Relaxed crystal structures

Cr8B (P63mc), relaxed in r2SCAN:
{"group": "P6_3mc", "cell": {"a": 4.059, "c": 15.32}, "sites": [["Cr", "2a", 0, 0, 0], ["Cr", "2a", 0, 0, 0.1611], ["Cr", "2a", 0, 0, 0.328], ["Cr", "2b", "1/3", "2/3", 0.0584], ["Cr", "2b", "1/3", "2/3", 0.2713], ["Cr", "2b", "1/3", "2/3", 0.4392], ["Cr", "2b", "1/3", "2/3", 0.7176], ["Cr", "2b", "1/3", "2/3", 0.8858], ["B", "2b", "1/3", "2/3", 0.5782]]}

Cr8B (Cmcm), relaxed in r2SCAN:
{"group": "Cmcm", "cell": {"a": 2.94, "b": 49.322, "c": 2.938}, "sites": [["Cr", "4c", 0, 0.0238, 0.25], ["Cr", "4c", 0, 0.4436, 0.25], ["Cr", "4c", 0, 0.0849, 0.25], ["Cr", "4c", 0, 0.3848, 0.25], ["Cr", "4c", 0, 0.145, 0.25], ["Cr", "4c", 0, 0.325, 0.25], ["Cr", "4c", 0, 0.205, 0.25], ["Cr", "4c", 0, 0.265, 0.25], ["B", "4c", 0, 0.4901, 0.25]]}

Cr8B (Cmcm), relaxed in r2SCAN:
{"group": "Cmcm", "cell": {"a": 2.944, "b": 9.197, "c": 16.111}, "sites": [["Cr", "4a", 0, 0, 0], ["Cr", "8f", 0, 0.2999, 0.0582], ["Cr", "8f", 0, 0.6008, 0.1177], ["Cr", "8f", 0, 0.8997, 0.17], ["Cr", "4c", 0, 0.1794, 0.25], ["B", "4c", 0, 0.5022, 0.25]]}

Cr8B (Pmmm), relaxed in r2SCAN:
{"group": "Pmmm", "cell": {"a": 2.955, "b": 2.952, "c": 49.428}, "sites": [["Cr", "1a", 0, 0, 0], ["Cr", "2r", 0, 0.5, 0.0495], ["Cr", "2s", 0.5, 0, 0.0822], ["Cr", "2r", 0, 0.5, 0.1105], ["Cr", "2s", 0.5, 0, 0.1409], ["Cr", "2r", 0, 0.5, 0.1706], ["Cr", "2s", 0.5, 0, 0.2006], ["Cr", "2r", 0, 0.5, 0.2305], ["Cr", "2s", 0.5, 0, 0.2604], ["Cr", "2r", 0, 0.5, 0.2904], ["Cr", "2s", 0.5, 0, 0.3203], ["Cr", "2r", 0, 0.5, 0.3503], ["Cr", "2s", 0.5, 0, 0.3802], ["Cr", "2r", 0, 0.5, 0.4101], ["Cr", "2s", 0.5, 0, 0.4401], ["Cr", "2r", 0, 0.5, 0.47], ["Cr", "1d", 0.5, 0, 0.5], ["B", "2t", 0.5, 0.5, 0.0173], ["B", "2s", 0.5, 0, 0.0361]]}

Cr8B (P-4m2), relaxed in r2SCAN:
{"group": "P-4m2", "cell": {"a": 2.944, "c": 98.516}, "sites": [["Cr", "2g", 0, 0.5, 0.0083], ["Cr", "2e", 0, 0, 0.031], ["Cr", "2f", 0.5, 0.5, 0.0476], ["Cr", "2g", 0, 0.5, 0.0708], ["Cr", "2g", 0, 0.5, 0.9129], ["Cr", "2g", 0, 0.5, 0.1014], ["Cr", "2g", 0, 0.5, 0.8834], ["Cr", "2g", 0, 0.5, 0.1315], ["Cr", "2g", 0, 0.5, 0.8534], ["Cr", "2g", 0, 0.5, 0.1616], ["Cr", "2g", 0, 0.5, 0.8234], ["Cr", "2g", 0, 0.5, 0.1917], ["Cr", "2g", 0, 0.5, 0.7933], ["Cr", "2g", 0, 0.5, 0.2217], ["Cr", "2g", 0, 0.5, 0.7632], ["Cr", "2g", 0, 0.5, 0.2518], ["Cr", "2g", 0, 0.5, 0.7331], ["Cr", "2g", 0, 0.5, 0.2819], ["Cr", "2g", 0, 0.5, 0.7031], ["Cr", "2g", 0, 0.5, 0.312], ["Cr", "2g", 0, 0.5, 0.673], ["Cr", "2g", 0, 0.5, 0.3421], ["Cr", "2g", 0, 0.5, 0.6429], ["Cr", "2g", 0, 0.5, 0.3722], ["Cr", "2g", 0, 0.5, 0.6128], ["Cr", "2g", 0, 0.5, 0.4022], ["Cr", "2g", 0, 0.5, 0.5827], ["Cr", "2g", 0, 0.5, 0.4323], ["Cr", "2g", 0, 0.5, 0.5526], ["Cr", "2g", 0, 0.5, 0.4624], ["Cr", "2g", 0, 0.5, 0.5226], ["Cr", "2g", 0, 0.5, 0.4925], ["B", "2g", 0, 0.5, 0.9855], ["B", "2f", 0.5, 0.5, 0.0248], ["B", "2e", 0, 0, 0.0538], ["B", "2g", 0, 0.5, 0.9361]]}

Cr8B (Pmmn), relaxed in r2SCAN:
{"group": "Pmmn", "origin": 1, "cell": {"a": 2.945, "b": 2.942, "c": 98.453}, "sites": [["Cr", "2b", 0, 0.5, 0.0083], ["Cr", "2a", 0, 0, 0.031], ["Cr", "2a", 0, 0, 0.9524], ["Cr", "2b", 0, 0.5, 0.9291], ["Cr", "2b", 0, 0.5, 0.0871], ["Cr", "2b", 0, 0.5, 0.8986], ["Cr", "2b", 0, 0.5, 0.1166], ["Cr", "2b", 0, 0.5, 0.8685], ["Cr", "2b", 0, 0.5, 0.1466], ["Cr", "2b", 0, 0.5, 0.8384], ["Cr", "2b", 0, 0.5, 0.1766], ["Cr", "2b", 0, 0.5, 0.8083], ["Cr", "2b", 0, 0.5, 0.2067], ["Cr", "2b", 0, 0.5, 0.7782], ["Cr", "2b", 0, 0.5, 0.2368], ["Cr", "2b", 0, 0.5, 0.7482], ["Cr", "2b", 0, 0.5, 0.2669], ["Cr", "2b", 0, 0.5, 0.7181], ["Cr", "2b", 0, 0.5, 0.2969], ["Cr", "2b", 0, 0.5, 0.688], ["Cr", "2b", 0, 0.5, 0.327], ["Cr", "2b", 0, 0.5, 0.6579], ["Cr", "2b", 0, 0.5, 0.3571], ["Cr", "2b", 0, 0.5, 0.6279], ["Cr", "2b", 0, 0.5, 0.3872], ["Cr", "2b", 0, 0.5, 0.5978], ["Cr", "2b", 0, 0.5, 0.4173], ["Cr", "2b", 0, 0.5, 0.5677], ["Cr", "2b", 0, 0.5, 0.4474], ["Cr", "2b", 0, 0.5, 0.5376], ["Cr", "2b", 0, 0.5, 0.4774], ["Cr", "2b", 0, 0.5, 0.5075], ["B", "2b", 0, 0.5, 0.9854], ["B", "2a", 0, 0, 0.9752], ["B", "2a", 0, 0, 0.0538], ["B", "2b", 0, 0.5, 0.064]]}

Cr8B (I4/mmm), relaxed in r2SCAN:
{"group": "I4/mmm", "cell": {"a": 5.895, "c": 6.534}, "sites": [["Cr", "4e", 0, 0, 0.2955], ["Cr", "8h", 0.2499, 0.2499, 0], ["Cr", "4d", 0, 0.5, 0.25], ["B", "2a", 0, 0, 0]]}

Cr8B (Pmmn), relaxed in r2SCAN:
{"group": "Pmmn", "origin": 2, "cell": {"a": 2.944, "b": 2.94, "c": 49.258}, "sites": [["Cr", "2a", 0.25, 0.25, 0.015], ["Cr", "2a", 0.25, 0.25, 0.0752], ["Cr", "2a", 0.25, 0.25, 0.1353], ["Cr", "2a", 0.25, 0.25, 0.1954], ["Cr", "2a", 0.25, 0.25, 0.2555], ["Cr", "2a", 0.25, 0.25, 0.3156], ["Cr", "2a", 0.25, 0.25, 0.3759], ["Cr", "2a", 0.25, 0.25, 0.437], ["Cr", "2a", 0.25, 0.25, 0.5956], ["Cr", "2a", 0.25, 0.25, 0.6545], ["Cr", "2a", 0.25, 0.25, 0.7144], ["Cr", "2a", 0.25, 0.25, 0.7745], ["Cr", "2a", 0.25, 0.25, 0.8346], ["Cr", "2a", 0.25, 0.25, 0.8948], ["Cr", "2a", 0.25, 0.25, 0.9549], ["Cr", "2b", 0.25, 0.75, 0.4832], ["B", "2a", 0.25, 0.25, 0.5493], ["B", "2b", 0.25, 0.75, 0.529]]}
